Relaxed structures: Fd-3m SrPd2(100) on Fm-3m TiC(100)

4 cells of SrPd2(100) on 13 of TiC(100), with [01-1] along [015]; the film is strained by −0.4% and −0.4% in the plane and +0.7% along its normal. The learned potential PET-MAD placed the film on the substrate, for up to three pairs of terminations. DFT then relaxed up to 6 Å on each side of the interface, with the rest of the substrate held and the rest of the film rigid, and the same atoms of each slab alone.

The strained slab of Fd-3m SrPd2(100) alone (48 Pd and 24 Sr atoms), relaxed in r2SCAN+rVV10:
72
Lattice="-9.1767 -6.1178 0 6.1178 -9.1767 0 0 0 24" pbc="T T F"
Sr -0.443 -11.043 6.649
Sr 4.145 -7.984 6.649
Sr -3.502 -6.455 6.649
Sr 1.087 -3.396 6.649
Pd -5.389 -11.031 7.751
Pd -3.141 -9.531 7.752
Pd -0.801 -7.972 7.751
Pd 1.448 -6.472 7.752
Pd -8.448 -6.443 7.751
Pd -6.2 -4.943 7.752
Pd -3.86 -3.384 7.751
Pd -1.611 -1.884 7.752
Sr -2.735 -12.575 8.812
Sr 1.853 -9.517 8.812
Sr -5.794 -7.987 8.812
Sr -1.206 -4.928 8.812
Pd 0.32 -12.185 9.644
Pd -1.2 -9.905 9.644
Pd 4.908 -9.126 9.644
Pd -2.739 -7.597 9.644
Pd 3.388 -6.846 9.644
Pd -4.259 -5.317 9.644
Pd 1.849 -4.538 9.644
Pd 0.329 -2.258 9.644
Sr -4.264 -10.281 10.708
Sr 0.324 -7.222 10.708
Sr -7.323 -5.693 10.708
Sr -2.735 -2.634 10.708
Pd -3.885 -13.341 11.633
Pd -1.585 -11.808 11.633
Pd 0.704 -10.282 11.633
Pd -6.944 -8.753 11.633
Pd 3.004 -8.749 11.633
Pd -4.644 -7.22 11.633
Pd -2.355 -5.694 11.633
Pd -0.055 -4.161 11.633
Sr -1.97 -8.752 12.647
Sr 2.618 -5.693 12.647
Sr -5.029 -4.164 12.647
Sr -0.441 -1.105 12.647
Pd -1.978 -13.709 13.605
Pd -3.488 -11.441 13.609
Pd 2.61 -10.65 13.605
Pd -5.037 -9.121 13.605
Pd 1.1 -8.382 13.609
Pd -6.547 -6.853 13.609
Pd -0.449 -6.062 13.605
Pd -1.959 -3.794 13.609
Sr -0.444 -11.048 14.636
Sr 4.145 -7.989 14.636
Sr -3.503 -6.459 14.636
Sr 1.086 -3.4 14.636
Pd -5.399 -11.037 15.485
Pd -3.129 -9.522 15.485
Pd -0.81 -7.978 15.485
Pd 1.459 -6.463 15.485
Pd -8.458 -6.448 15.485
Pd -6.188 -4.933 15.485
Pd -3.869 -3.389 15.485
Pd -1.6 -1.874 15.485
Sr -2.739 -12.576 16.998
Sr 1.849 -9.517 16.998
Sr -5.798 -7.987 16.998
Sr -1.21 -4.928 16.998
Pd 0.317 -12.184 17.345
Pd -1.206 -9.902 17.342
Pd 4.905 -9.125 17.345
Pd -2.742 -7.595 17.345
Pd 3.382 -6.844 17.342
Pd -4.265 -5.314 17.342
Pd 1.846 -4.537 17.345
Pd 0.323 -2.255 17.342
